Relaxed point defects in InSc3O10Ba6Se4Cu4 (Amm2)

Each is one defect in a periodic cell, named by the atoms that it adds and removes. Nearby atoms may have rearranged, and its site needn't be the most stable one. Unless it was free, the lattice is the bulk crystal's, which may come from another functional.

One interstitial Sc atom (Ba24Cu16In4O40Sc13Se16, charge +3), loosely relaxed in r2SCAN:
113
Lattice="11.845 0 0 0 11.8451 0 5.9225 -2.9613 13.954" pbc="T T T"
O 2.962 3.035 0.021
O 8.885 2.963 0.003
Ba 5.951 8.912 0.045
O 8.887 8.878 0.002
Ba 11.822 8.908 0.044
Ba 8.883 11.839 0.01
Ba 2.963 -0.002 0.05
Ba 5.947 2.93 0.055
Ba 11.822 2.932 0.051
Ba 8.887 5.928 0.072
Ba 2.965 5.906 0.752
Sc 2.962 2.914 2.043
Sc 8.888 2.954 1.985
Sc 2.964 8.922 2.008
Sc 8.888 8.892 1.992
In 5.934 0.001 2.068
In 11.836 0.001 2.066
In 5.957 5.918 2.102
In 11.82 5.92 2.096
O 10.34 7.423 2.25
O 1.507 10.339 2.234
O 4.419 10.338 2.239
O 1.5 1.504 2.263
O 4.423 1.504 2.265
O 7.425 1.516 2.284
O 10.346 1.516 2.283
O 7.435 4.414 2.281
O 10.34 4.416 2.278
O 1.532 7.402 2.349
O 4.401 7.403 2.346
O 7.436 7.423 2.251
O 7.426 10.336 2.257
O 10.344 10.339 2.256
O 1.525 4.436 2.367
O 4.404 4.435 2.365
Ba 2.961 -0.01 4.008
Ba 8.884 0.002 4.008
Ba 5.932 2.954 4.045
Ba 11.839 2.956 4.043
Ba 8.888 5.925 4.039
Ba 5.926 8.887 4.001
Ba 11.847 8.889 3.998
Ba 2.966 5.934 4.241
Se 5.867 -0.061 5.506
Se 11.897 -0.052 5.504
Se 11.875 5.985 5.543
Se 8.892 8.893 5.539
Se 2.962 2.935 5.568
Se 5.892 5.993 5.55
Se 2.954 8.912 5.586
Se 8.885 2.958 5.75
Cu 7.232 1.291 6.913
Cu 10.514 1.298 6.896
Cu 7.254 4.586 6.898
Cu 10.531 4.596 6.92
Cu 7.339 10.292 6.923
Cu 13.319 -1.483 6.987
Cu 4.38 1.385 6.952
Cu 13.367 1.389 6.963
Cu 4.42 4.455 6.98
Cu 13.344 4.455 6.968
Cu 4.429 7.497 6.997
Cu 7.372 7.494 6.969
Cu 10.405 7.498 6.956
Cu 13.305 7.487 7.019
Cu 10.432 10.32 6.955
Cu 4.42 10.358 7.003
Se 8.876 -0.083 8.276
Se 5.85 2.938 8.288
Se 11.917 2.94 8.292
Se 14.805 5.938 8.337
Se 8.889 5.998 8.286
Se 14.801 -0.022 8.409
Se 5.917 8.894 8.406
Se 11.848 8.898 8.415
Ba 8.884 2.955 9.064
Ba 5.917 5.927 9.946
Ba 5.922 -0.011 9.963
Ba 11.844 -0.002 9.968
Ba 14.803 2.963 9.955
Ba 11.854 5.92 9.955
Ba 8.875 8.887 9.958
Ba 14.809 8.878 9.992
O 7.495 4.353 11.539
O 7.501 1.566 11.56
O 10.27 1.567 11.565
O 10.277 4.354 11.552
O 7.403 -1.455 11.707
O 10.363 -1.455 11.705
O 13.324 -1.474 11.695
O 16.289 -1.475 11.698
O 13.307 1.473 11.701
O 16.308 1.471 11.697
O 13.308 4.445 11.702
O 16.309 4.445 11.698
O 7.401 7.375 11.7
O 10.366 7.378 11.696
O 13.323 7.39 11.7
O 16.292 7.389 11.698
Sc 8.885 2.968 11.92
Sc 8.883 -0.095 11.989
Sc 14.805 -0.021 11.979
Sc 5.829 2.956 11.972
Sc 11.94 2.957 11.975
Sc 14.807 5.936 11.982
Sc 8.884 6.015 11.967
Sc 5.901 8.882 11.976
Sc 11.866 8.884 11.979
O 5.926 -2.953 13.922
O 11.843 -2.953 13.924
O 6.034 2.955 13.923
O 11.748 2.952 13.928
O 8.885 5.829 13.95

One interstitial Sc atom (Ba24Cu16In4O40Sc13Se16, charge +2, atomic moments summing to 0.8 μB), relaxed in r2SCAN:
113
Lattice="11.845 0 0 0 11.8451 0 5.9225 -2.9613 13.954" pbc="T T T"
O 2.962 2.946 0.048
O 8.883 2.972 0.014
O 5.932 5.908 0
O 11.834 5.912 -0.001
O 2.965 8.894 0.023
Ba 5.939 8.896 0.043
O 8.886 8.869 0.004
Ba 11.831 8.895 0.041
Ba 8.881 11.84 0.02
Ba 2.96 -0.001 0.056
Ba 5.936 2.94 0.065
Ba 11.829 2.943 0.062
Ba 8.885 5.923 0.082
Ba 2.963 5.908 0.71
Sc 8.884 2.955 2.005
Sc 2.961 8.927 2.021
Sc 8.885 8.888 1.994
In 5.927 0 2.069
In 11.835 0 2.069
Sc 2.957 2.909 2.056
In 5.957 5.915 2.117
In 11.81 5.918 2.113
O 7.427 10.34 2.25
O 1.495 1.497 2.287
O 4.422 1.497 2.287
O 7.424 1.506 2.276
O 10.341 1.508 2.279
O 7.437 4.409 2.308
O 10.33 4.411 2.303
O 1.499 7.433 2.335
O 4.425 7.433 2.333
O 7.439 7.425 2.273
O 10.33 7.427 2.275
O 1.503 10.345 2.258
O 4.418 10.343 2.264
O 10.338 10.34 2.251
O 1.492 4.406 2.355
O 4.428 4.403 2.357
Ba 2.958 -0.009 4.003
Ba 8.884 -0.005 4.001
Ba 5.933 2.955 4.043
Ba 11.832 2.957 4.04
Ba 8.884 5.923 4.038
Ba 5.933 8.884 3.989
Ba 11.836 8.893 3.988
Ba 2.969 5.928 4.149
Se 5.855 -0.079 5.484
Se 11.907 -0.06 5.483
Se 5.872 6.01 5.516
Se 11.902 6.008 5.509
Se 8.896 8.89 5.534
Se 2.96 2.949 5.561
Se 2.951 8.905 5.577
Se 8.884 2.954 5.658
Cu 7.197 1.226 6.911
Cu 10.55 1.285 6.873
Cu 4.372 1.379 6.947
Cu 7.224 4.643 6.885
Cu 10.582 4.653 6.912
Cu 7.329 10.278 6.913
Cu 10.481 10.286 6.927
Cu 13.399 1.376 6.97
Cu 4.389 4.527 6.973
Cu 13.381 4.523 6.969
Cu 4.416 7.49 6.999
Cu 7.339 7.507 6.964
Cu 10.438 7.497 6.964
Cu 13.343 7.46 7.04
Cu 4.417 10.352 7.008
Cu 13.324 10.36 6.98
Se 8.894 -0.105 8.228
Se 5.841 2.949 8.229
Se 11.93 2.953 8.241
Se 8.887 6.002 8.245
Se 14.804 -0.03 8.414
Se 14.81 5.948 8.39
Se 5.906 8.895 8.413
Se 11.866 8.89 8.42
Ba 8.883 2.945 8.875
Ba 5.929 0.001 9.985
Ba 11.839 0.005 9.983
Ba 14.806 2.956 9.966
Ba 5.929 5.918 9.976
Ba 11.842 5.913 9.981
Ba 8.881 8.883 9.968
Ba 14.808 8.884 10.012
O 7.443 1.511 11.642
O 10.325 1.512 11.638
O 7.44 4.408 11.637
O 10.329 4.405 11.636
O 7.407 -1.467 11.7
O 10.359 -1.467 11.698
O 13.321 -1.474 11.706
O 16.289 -1.474 11.707
O 13.318 1.472 11.691
O 16.295 1.472 11.691
Sc 8.884 2.962 11.715
O 13.318 4.44 11.691
O 16.296 4.441 11.688
O 7.405 7.388 11.693
O 10.364 7.389 11.688
O 13.322 7.389 11.707
O 16.291 7.388 11.704
Sc 8.884 -0.08 12.023
Sc 14.804 -0.014 11.988
Sc 5.839 2.955 12.007
Sc 11.929 2.954 12.007
Sc 14.806 5.926 11.984
Sc 8.886 6.003 12.001
Sc 5.908 8.882 11.983
Sc 11.856 8.882 11.983
O 5.931 -2.956 13.928
O 11.83 8.887 13.928

One interstitial In atom (Ba24Cu16In5O40Sc12Se16, charge +3), loosely relaxed in r2SCAN:
113
Lattice="11.845 0 0 0 11.8451 0 5.9225 -2.9613 13.954" pbc="T T T"
Ba 2.962 0.001 0.023
Ba 8.885 0.013 0.001
O 2.969 2.928 0.021
Ba 5.946 2.955 0.042
Ba 11.834 2.952 0.048
Ba 8.887 5.904 0.047
O 2.961 8.932 0.028
Ba 5.926 8.88 0.019
Ba 11.845 8.879 0.026
Ba 2.966 5.924 0.116
In 5.924 -0.007 2.037
In 11.848 -0.01 2.041
Sc 2.971 2.947 1.984
Sc 8.89 2.958 1.983
Sc 2.962 8.894 2
Sc 8.886 8.886 1.959
In 5.931 5.92 2.067
In 11.84 5.92 2.066
O 7.42 1.491 2.223
O 10.359 1.492 2.224
O 1.515 1.496 2.275
O 4.42 1.499 2.285
O 1.52 4.42 2.273
O 4.411 4.421 2.276
O 7.423 4.424 2.253
O 10.355 4.422 2.255
O 1.511 7.416 2.272
O 4.411 7.416 2.267
O 7.431 7.435 2.283
O 10.341 7.433 2.285
O 1.501 10.332 2.296
O 4.42 10.337 2.29
O 7.427 10.33 2.267
O 10.344 10.327 2.269
Ba 8.887 -0.069 3.952
Ba 2.958 -0.011 3.961
Ba 5.868 2.955 3.968
Ba 11.925 2.952 3.966
Ba 2.955 5.924 3.983
Ba 8.886 5.998 3.976
Ba 5.92 8.874 3.951
Ba 11.848 8.868 3.965
Se 8.914 2.978 4.855
Se 5.836 -0.095 5.475
Se 11.926 -0.09 5.485
Se 5.858 5.99 5.495
Se 2.972 2.964 5.636
Se 11.895 5.965 5.555
Se 2.961 8.869 5.571
Se 8.88 8.898 5.652
Cu 4.337 1.352 6.947
Cu 7.254 10.262 6.947
Cu 13.418 1.39 6.991
Cu 4.385 4.534 6.984
Cu 13.385 4.528 6.981
Cu 4.416 7.43 6.991
Cu 13.369 7.441 7.02
Cu 7.308 7.477 6.987
Cu 10.455 7.461 6.975
Cu 4.391 10.3 7.015
Cu 10.463 10.291 6.989
Cu 13.356 10.319 6.982
Cu 6.917 0.996 7.195
Cu 10.82 1.064 7.169
Cu 10.661 4.737 7.169
Cu 7.023 4.838 7.161
In 8.805 2.828 7.286
Se 8.892 0.042 8.258
Se 11.835 2.939 8.293
Se 5.967 2.957 8.267
Se 8.867 5.903 8.287
Se 14.808 -0.032 8.411
Se 14.816 5.931 8.409
Se 5.9 8.876 8.424
Se 11.864 8.885 8.411
Ba 14.812 2.954 10.016
Ba 8.885 8.882 10.005
Ba 14.805 8.879 10.034
Ba 5.91 -0.023 10.092
Ba 11.863 -0.021 10.085
Ba 5.907 5.931 10.075
Ba 11.86 5.929 10.059
Ba 8.899 2.983 10.341
O 7.42 -1.486 11.667
O 10.352 -1.486 11.665
O 13.329 -1.483 11.713
O 16.29 -1.482 11.711
O 7.397 1.461 11.742
O 10.384 1.459 11.749
O 13.337 1.48 11.674
O 16.287 1.481 11.668
O 13.335 4.431 11.655
O 16.285 4.431 11.666
O 7.417 7.401 11.661
O 10.351 7.401 11.652
O 13.322 7.388 11.694
O 16.286 7.392 11.698
O 7.391 4.466 11.758
O 10.387 4.47 11.764
Sc 8.888 -0.029 12.024
Sc 14.809 0 11.989
Sc 5.899 2.957 12.024
Sc 11.881 2.957 12.023
Sc 14.805 5.911 11.981
Sc 8.885 5.957 12.027
Sc 5.929 8.874 11.984
Sc 11.838 8.874 11.98
O 14.813 0.02 13.948
O 11.882 2.97 13.944
O 17.742 2.966 13.944
O 14.806 5.903 13.946
O 5.962 8.857 13.916
O 11.807 8.858 13.913

One interstitial In atom (Ba24Cu16In5O40Sc12Se16, charge +1), loosely relaxed in r2SCAN:
113
Lattice="11.845 0 0 0 11.8451 0 5.9225 -2.9613 13.954" pbc="T T T"
Ba 2.984 0.001 0.025
Ba 8.861 -0.001 0.024
Ba 5.925 2.932 0.014
Ba 2.958 5.919 0.015
Ba 8.884 5.921 0.015
Ba 11.844 8.883 0.006
Ba 11.848 2.961 0.059
In 5.923 -0.003 2.01
In 11.844 -0.007 2.049
Sc 2.965 2.97 1.969
Sc 8.886 2.969 1.969
In 5.922 5.922 2.039
Sc 2.955 8.873 1.962
Sc 8.891 8.876 1.96
O 4.392 1.53 2.143
O 7.455 1.531 2.139
In 11.844 5.928 2.073
O 4.389 10.311 2.13
O 7.456 10.313 2.129
O 1.491 1.514 2.26
O 10.359 1.517 2.265
O 1.497 4.421 2.285
O 4.412 4.431 2.282
O 7.436 4.433 2.278
O 10.349 4.422 2.292
O 1.5 7.422 2.309
O 4.407 7.41 2.273
O 7.436 7.413 2.268
O 10.343 7.423 2.306
O 1.492 10.329 2.277
O 10.351 10.331 2.278
Ba 2.897 -0.005 3.948
Ba 8.948 0.002 3.945
Ba 5.918 8.817 3.941
Ba 5.926 3.027 3.955
Ba 11.848 2.97 3.986
Ba 2.952 5.922 3.986
Ba 8.89 5.929 3.985
Ba 11.84 8.874 3.989
Se 5.927 -0.006 4.633
Se 2.923 2.988 5.506
Se 8.918 2.999 5.507
Se 2.925 8.849 5.523
Se 8.906 8.858 5.511
Se 11.837 -0.003 5.613
Se 5.921 5.928 5.613
Se 11.84 5.925 5.605
Cu 13.27 1.519 7.002
Cu 10.423 1.554 6.988
Cu 4.362 4.496 6.991
Cu 7.475 4.519 6.984
Cu 10.36 4.451 6.995
Cu 13.328 4.455 6.986
Cu 4.373 7.347 6.984
Cu 7.465 7.352 7.002
Cu 10.362 7.418 6.988
Cu 13.31 7.398 7
Cu 10.412 10.288 7.003
Cu 13.263 10.305 6.989
In 5.919 0.004 7.113
Cu 4.032 1.893 7.27
Cu 7.809 1.893 7.261
Cu 4.035 9.955 7.276
Cu 7.802 9.96 7.282
Se 8.953 0.005 8.399
Se 14.743 -0.005 8.403
Se 5.925 3.038 8.391
Se 11.853 2.983 8.4
Se 8.91 5.932 8.408
Se 14.784 5.926 8.408
Se 5.918 8.813 8.41
Se 11.845 8.868 8.42
Ba 11.846 0.004 10.019
Ba 5.922 5.922 10.005
Ba 11.845 5.916 10.007
Ba 8.907 2.982 10.062
Ba 14.785 2.98 10.066
Ba 8.899 8.864 10.081
Ba 14.787 8.86 10.078
Ba 5.924 -0.001 10.196
O 7.417 -1.49 11.735
O 10.362 -1.473 11.701
O 13.328 -1.474 11.704
O 16.273 -1.491 11.729
O 7.417 1.498 11.721
O 10.364 1.48 11.691
O 13.326 1.479 11.697
O 16.275 1.496 11.718
O 7.4 4.444 11.681
O 10.362 4.443 11.698
O 13.327 4.442 11.697
O 16.29 4.444 11.682
O 7.4 7.39 11.698
O 10.359 7.388 11.704
O 13.328 7.388 11.707
O 16.287 7.39 11.694
Sc 8.897 0.007 11.995
Sc 14.795 0.005 11.994
Sc 5.922 2.98 12.003
Sc 11.843 2.958 11.988
Sc 8.874 5.911 11.983
Sc 14.813 5.912 11.982
Sc 5.92 8.862 12.003
Sc 11.844 8.882 11.959
O 5.921 2.987 13.941
O 11.842 2.955 13.922
O 8.833 5.87 13.944
O 14.859 5.872 13.943
O 5.918 8.86 13.932
O 11.842 8.888 13.883
O 8.866 0.049 13.952
O 14.835 0.048 13.952
Ba 11.845 5.948 13.951

One interstitial In atom (Ba24Cu16In5O40Sc12Se16, charge +2, atomic moments summing to 0.8 μB), loosely relaxed in r2SCAN:
113
Lattice="11.845 0 0 0 11.8451 0 5.9225 -2.9613 13.954" pbc="T T T"
O 2.963 2.926 0.011
Ba 5.943 2.952 0.034
Ba 11.827 2.95 0.035
Ba 8.884 5.895 0.031
O 2.962 8.916 0.021
Ba 5.926 8.875 0.018
Ba 11.844 8.876 0.019
Ba 2.96 11.84 0.009
Ba 2.963 5.918 0.083
In 5.918 -0.012 2.034
In 11.85 -0.013 2.035
Sc 2.964 2.945 1.976
Sc 8.886 2.953 1.978
Sc 2.964 8.89 1.996
Sc 8.886 8.877 1.962
In 5.927 5.92 2.059
In 11.843 5.92 2.057
O 7.412 1.482 2.186
O 10.358 1.483 2.189
O 7.414 4.422 2.21
O 10.356 4.422 2.211
O 1.513 1.494 2.277
O 4.413 1.495 2.28
O 1.517 4.417 2.268
O 4.408 4.417 2.268
O 1.511 7.419 2.274
O 4.415 7.42 2.273
O 7.429 7.431 2.283
O 10.344 7.431 2.283
O 1.505 10.333 2.293
O 4.418 10.335 2.296
O 7.424 10.324 2.261
O 10.345 10.322 2.264
Ba 8.884 -0.065 3.945
Ba 2.963 -0.011 3.974
Ba 5.87 2.951 3.959
Ba 11.906 2.953 3.96
Ba 2.961 5.923 3.976
Ba 8.887 5.974 3.965
Ba 5.921 8.879 3.966
Ba 11.853 8.875 3.969
Se 8.89 2.953 4.766
Se 5.865 -0.068 5.508
Se 11.903 -0.069 5.496
Se 5.871 5.975 5.496
Se 11.898 5.974 5.522
Se 2.964 2.962 5.626
Se 2.973 8.879 5.583
Se 8.884 8.885 5.618
Cu 4.364 1.389 6.977
Cu 13.399 1.391 6.997
Cu 4.378 4.536 6.983
Cu 13.393 4.529 6.983
Cu 4.425 7.415 6.993
Cu 13.363 7.429 7.003
Cu 7.313 7.486 6.981
Cu 10.447 7.485 6.976
Cu 4.416 10.339 7.023
Cu 7.311 10.279 6.98
Cu 10.45 10.278 6.992
Cu 13.348 10.329 6.98
Cu 6.982 1.049 7.242
Cu 10.79 1.043 7.231
In 8.873 2.927 7.164
Cu 10.748 4.833 7.24
Cu 7.003 4.853 7.227
Se 8.887 -0.024 8.331
Se 11.862 2.948 8.326
Se 5.911 2.957 8.324
Se 8.878 5.942 8.325
Se 14.801 -0.027 8.42
Se 14.807 5.936 8.415
Se 5.898 8.879 8.422
Se 11.873 8.879 8.415
Ba 14.807 2.952 10.019
Ba 8.883 8.877 10.01
Ba 14.803 8.873 10.027
Ba 5.902 -0.027 10.089
Ba 11.864 -0.028 10.089
Ba 5.904 5.93 10.078
Ba 11.862 5.931 10.073
Ba 8.886 2.958 10.298
O 7.412 -1.493 11.681
O 10.352 -1.493 11.682
O 13.326 -1.493 11.72
O 16.284 -1.491 11.717
O 7.389 1.453 11.749
O 13.332 1.476 11.693
O 16.281 1.475 11.689
O 13.331 4.432 11.677
O 16.281 4.431 11.683
O 7.413 7.395 11.676
O 10.352 7.394 11.669
O 13.324 7.387 11.706
O 16.282 7.388 11.705
O 10.379 1.453 11.752
O 7.39 4.458 11.752
O 10.379 4.46 11.753
Sc 8.883 -0.033 12.009
Sc 14.805 -0.007 11.986
Sc 5.899 2.954 12.01
Sc 11.869 2.955 12.011
Sc 8.883 5.943 12.013
Sc 14.803 5.907 11.984
Sc 5.926 8.869 11.979
Sc 11.834 8.868 11.979
O 14.809 0.009 13.94
O 5.914 2.978 13.934
O 11.859 2.98 13.935
O 14.806 5.899 13.95
O 5.966 8.846 13.911
O 11.796 8.844 13.911
Ba 14.805 -2.952 13.952

O in place of one Ba atom (Ba23Cu16In4O41Sc12Se16, charge -2), loosely relaxed in r2SCAN:
112
Lattice="11.845 0 0 0 11.8451 0 5.9225 -2.9613 13.954" pbc="T T T"
Ba 8.885 0.018 0.025
Ba 0.027 2.962 0.003
Ba 5.897 2.962 0.002
O 8.885 2.993 -0.001
Ba 0.047 8.919 0.035
Ba 5.878 8.917 0.039
O 8.888 8.918 0.016
Ba 2.962 6.003 0.062
Ba 2.958 0.012 0.191
O 1.426 1.616 2.032
O 4.492 1.615 2.026
Sc 2.958 2.967 1.989
Sc 8.883 2.979 1.994
In 5.933 5.932 2.045
In 11.828 5.932 2.046
Sc 8.883 8.912 2.013
O 1.414 10.31 1.993
O 4.503 10.311 1.987
In 5.897 0.033 2.053
In 11.868 0.034 2.056
O 1.479 7.419 2.126
O 4.437 7.418 2.127
Sc 2.959 8.97 2.053
O 7.437 1.52 2.302
O 10.325 1.519 2.301
O 7.427 4.43 2.3
O 10.332 4.433 2.302
O 1.506 4.462 2.332
O 4.406 4.464 2.335
O 7.423 7.452 2.305
O 10.34 7.452 2.309
O 7.425 10.363 2.325
O 10.338 10.366 2.33
Ba 8.877 0.014 4.012
Ba 5.873 2.943 3.984
Ba 11.883 2.945 3.984
Ba 8.88 5.95 4.006
Ba 2.949 6.01 3.966
Ba 5.793 8.946 3.966
Ba 11.967 8.944 3.966
O 2.958 8.747 4.197
Se 5.895 0.035 5.54
Se 2.943 2.968 5.548
Se 11.825 0.034 5.559
Se 8.858 2.967 5.556
Se 5.915 5.92 5.561
Se 11.81 5.927 5.581
Se 8.854 8.9 5.581
Se 2.949 8.903 6.025
Cu 13.392 1.441 6.941
Cu 4.375 1.483 6.923
Cu 7.386 -1.395 6.959
Cu 4.512 -1.291 7.022
Cu 13.262 -1.268 6.987
Cu 7.391 1.451 6.968
Cu 10.37 1.513 6.966
Cu 4.353 4.436 6.969
Cu 10.303 4.377 6.995
Cu 7.459 4.498 6.974
Cu 13.416 4.503 6.952
Cu 7.366 7.412 6.989
Cu 10.404 7.508 6.97
Cu 10.372 10.361 6.966
Cu 4.581 7.305 7.056
Cu 13.197 7.283 7.057
Se 5.938 2.999 8.331
Se 11.879 2.994 8.343
Se 8.901 0.023 8.378
Se 14.821 0.043 8.438
Se 14.823 5.949 8.438
Se 8.913 5.973 8.363
Se 5.946 8.927 8.399
Se 11.858 8.927 8.414
Ba 5.936 0.041 9.988
Ba 11.842 0.032 9.987
Ba 8.886 3 9.989
Ba 14.818 2.987 9.975
Ba 5.945 5.936 10.007
Ba 11.838 5.94 10.004
Ba 8.893 8.915 10.031
Ba 14.812 8.913 9.996
O 7.404 1.513 11.644
O 10.371 1.511 11.641
O 7.401 -1.432 11.7
O 10.374 -1.432 11.707
O 13.339 -1.445 11.657
O 16.284 -1.444 11.658
O 13.341 1.506 11.653
O 16.282 1.506 11.655
O 7.405 4.466 11.691
O 10.373 4.467 11.69
O 13.341 4.463 11.679
O 16.282 4.464 11.681
O 7.4 7.426 11.685
O 10.379 7.423 11.687
O 13.341 7.422 11.657
O 16.283 7.422 11.655
Sc 8.886 0.046 11.989
Sc 14.809 0.025 11.962
Sc 5.923 2.982 11.966
Sc 11.851 2.98 11.965
Sc 8.888 5.958 11.997
Sc 14.81 5.953 11.985
Sc 5.92 8.912 11.972
Sc 11.855 8.911 11.971
O 11.971 -2.927 13.9
O 17.649 -2.928 13.901
O 8.881 0.157 13.948
O 11.899 2.921 13.905
O 17.712 2.923 13.906
Ba 14.803 2.991 13.932
O 8.881 5.917 13.939

O in place of one Ba atom (Ba23Cu16In4O41Sc12Se16, charge -4), loosely relaxed in r2SCAN:
112
Lattice="11.845 0 0 0 11.8451 0 5.9225 -2.9613 13.954" pbc="T T T"
O 3.035 2.82 0.015
O 8.789 2.863 0.037
Ba 5.931 2.986 0.005
O 8.821 8.998 0.016
O 11.838 5.95 0.062
Sc 2.983 8.892 1.942
In 11.866 -0.006 1.992
Sc 2.997 2.947 1.979
Sc 8.893 2.951 2.012
In 5.968 5.917 2.037
Sc 8.901 8.904 1.979
In 5.943 -0.005 2.074
In 11.884 5.932 2.09
O 4.465 4.402 2.248
O 4.453 7.435 2.204
O 1.528 1.482 2.256
O 4.439 1.488 2.318
O 7.455 1.482 2.344
O 10.358 1.48 2.259
O 1.543 4.403 2.29
O 7.456 4.41 2.338
O 10.36 4.414 2.279
O 7.464 7.44 2.28
O 1.536 7.461 2.322
O 10.363 7.459 2.315
O 1.519 10.341 2.287
O 4.432 10.334 2.268
O 7.457 10.351 2.32
O 10.353 10.363 2.3
Ba 2.998 5.937 3.926
Ba 2.961 -0.026 3.962
Ba 8.913 -0.009 4.038
Ba 11.894 2.95 3.957
Ba 8.928 5.955 3.985
Ba 5.939 8.86 3.963
Ba 11.873 8.899 3.991
Ba 5.942 2.944 4.066
Se 9.037 2.999 5.334
Se 5.911 -0.133 5.44
Se 2.897 2.957 5.466
Se 11.903 5.944 5.541
Se 5.947 6.006 5.45
Se 11.89 -0.014 5.582
Se 2.985 8.868 5.603
Se 8.911 8.883 5.618
Cu 4.255 1.2 6.797
Cu 13.375 4.458 6.929
Cu 7.569 4.586 6.899
Cu 4.251 4.658 6.878
Cu 4.515 -1.477 6.983
Cu 7.345 -1.479 6.97
Cu 10.426 -1.481 7.003
Cu 10.522 1.459 7.034
Cu 13.39 1.492 6.986
Cu 7.382 7.349 6.992
Cu 4.518 7.381 6.979
Cu 10.453 7.405 6.971
Cu 13.278 7.412 6.969
Cu 13.327 10.309 6.981
Cu 8.063 1.996 7.322
Se 5.873 2.915 7.331
Cu 9.966 3.94 7.4
Se 8.891 -0.001 8.329
Se 14.796 -0.042 8.395
Se 11.942 2.98 8.392
Se 8.96 5.937 8.355
Se 14.801 5.972 8.399
Se 5.943 8.864 8.402
Se 11.866 8.895 8.42
Ba 6.003 0.346 9.93
Ba 6.005 5.581 9.944
Ba 11.829 0.046 10.015
Ba 15 2.961 10.009
Ba 11.838 5.874 9.995
Ba 8.882 8.888 9.954
Ba 14.846 8.886 9.976
O 5.671 2.955 10.078
O 7.435 -1.477 11.619
O 10.381 -1.506 11.644
O 13.327 -1.492 11.647
O 13.38 1.47 11.634
O 13.378 4.454 11.637
O 7.436 7.399 11.608
O 10.388 7.423 11.632
O 13.329 7.416 11.644
O 16.305 7.398 11.633
O 16.294 -1.485 11.663
O 10.473 1.406 11.915
O 10.476 4.514 11.911
Sc 5.95 8.881 11.88
Sc 11.863 8.883 11.95
Sc 8.917 0.021 11.979
Sc 14.823 -0.018 12.002
O 7.42 1.382 12.023
O 16.256 1.406 12.001
Sc 6.021 2.957 11.957
Sc 11.873 2.957 11.956
O 7.423 4.535 12.002
O 16.255 4.513 11.985
Sc 8.916 5.898 11.955
Sc 14.829 5.943 11.982
Ba 8.901 2.959 13.744
Ba 14.827 -2.95 13.945
Ba 5.944 0.051 13.882
O 12.02 2.95 13.912
Ba 14.919 2.957 13.892
Ba 5.947 5.869 13.866
Ba 11.858 5.892 13.919
O 8.929 6.061 13.944
O 5.956 8.863 13.856
Ba 8.895 8.885 13.88
O 11.874 8.885 13.92

O in place of one Ba atom (Ba23Cu16In4O41Sc12Se16, charge -3, atomic moments summing to 0.8 μB), relaxed in r2SCAN:
112
Lattice="11.845 0 0 0 11.8451 0 5.9225 -2.9613 13.954" pbc="T T T"
Ba 8.883 0.01 0
Ba 0.052 8.91 0.034
Ba 5.872 8.91 0.034
O 8.888 8.926 0.022
Ba 2.961 6.021 0.054
Ba 2.961 0.01 0.176
O 1.411 10.334 1.934
O 4.507 10.332 1.93
In 5.899 0.034 2.034
In 11.863 0.037 2.036
O 1.427 1.617 2.04
O 4.492 1.617 2.037
Sc 2.959 2.975 1.993
Sc 8.884 2.975 1.988
In 5.942 5.928 2.03
In 11.82 5.93 2.032
O 1.458 7.408 2.005
O 4.461 7.407 2.003
Sc 8.883 8.916 2.031
Sc 2.959 8.972 2.028
O 7.437 1.52 2.307
O 10.327 1.521 2.31
O 7.433 4.426 2.307
O 10.329 4.429 2.312
O 1.504 4.464 2.342
O 4.41 4.466 2.342
O 7.424 7.453 2.315
O 10.341 7.456 2.325
O 7.42 10.367 2.336
O 10.343 10.37 2.34
Ba 8.878 0.002 4.014
Ba 5.86 2.946 3.979
Ba 11.898 2.945 3.984
Ba 8.878 5.967 4.01
Ba 2.954 6.075 3.963
O 2.957 8.688 3.992
Ba 5.666 8.965 3.978
Ba 12.094 8.972 3.984
Se 8.86 2.974 5.545
Se 5.886 0.046 5.562
Se 11.826 0.054 5.592
Se 2.948 2.981 5.567
Se 5.921 5.923 5.581
Se 11.811 5.93 5.599
Se 8.851 8.91 5.597
Se 2.939 8.911 6.307
Cu 4.363 1.472 6.946
Cu 7.358 -1.399 6.97
Cu 7.403 1.461 6.975
Cu 13.423 1.453 6.964
Cu 10.346 1.556 6.97
Cu 7.443 4.446 6.978
Cu 10.31 4.371 6.997
Cu 4.365 4.454 6.977
Cu 13.412 4.518 6.966
Cu 7.369 7.418 6.998
Cu 10.394 7.513 6.976
Cu 10.401 10.359 6.975
Cu 4.555 -1.282 7.085
Cu 13.237 -1.212 7.066
Cu 4.588 7.287 7.082
Cu 13.177 7.251 7.128
Se 5.93 2.985 8.341
Se 8.902 0.025 8.371
Se 11.877 2.99 8.35
Se 8.903 5.953 8.36
Se 14.827 0.08 8.5
Se 14.823 5.9 8.489
Se 5.993 8.912 8.454
Se 11.805 8.914 8.469
Ba 14.814 8.907 9.937
Ba 5.943 0.037 9.984
Ba 11.841 0.037 9.982
Ba 8.888 2.991 9.982
Ba 14.816 2.991 9.982
Ba 5.935 5.929 10.008
Ba 11.843 5.929 10.011
Ba 8.889 8.923 10.037
O 13.342 -1.448 11.635
O 16.281 -1.446 11.635
O 7.405 1.507 11.639
O 10.372 1.504 11.635
O 13.342 1.5 11.645
O 16.282 1.499 11.644
O 7.4 -1.427 11.72
O 10.377 -1.427 11.72
O 7.399 4.452 11.674
O 10.375 4.452 11.676
O 13.343 4.456 11.697
O 16.279 4.458 11.696
O 7.391 7.428 11.677
O 10.383 7.426 11.677
O 13.348 7.422 11.651
O 16.276 7.422 11.651
Sc 14.811 0.018 11.939
Sc 5.91 8.911 11.948
Sc 11.864 8.909 11.945
Sc 8.888 0.047 11.991
Sc 5.917 2.971 11.955
Sc 11.857 2.97 11.953
Sc 8.886 5.956 11.956
Sc 14.81 5.954 11.982
O 11.997 -2.902 13.877
O 17.619 -2.902 13.879
Ba 11.824 -0.004 13.949
O 14.81 0.021 13.941
O 11.933 2.876 13.888
O 17.678 2.878 13.89
Ba 14.806 2.992 13.928
O 8.881 5.918 13.872
Ba 5.947 -0.001 13.951
O 8.883 0.166 13.95
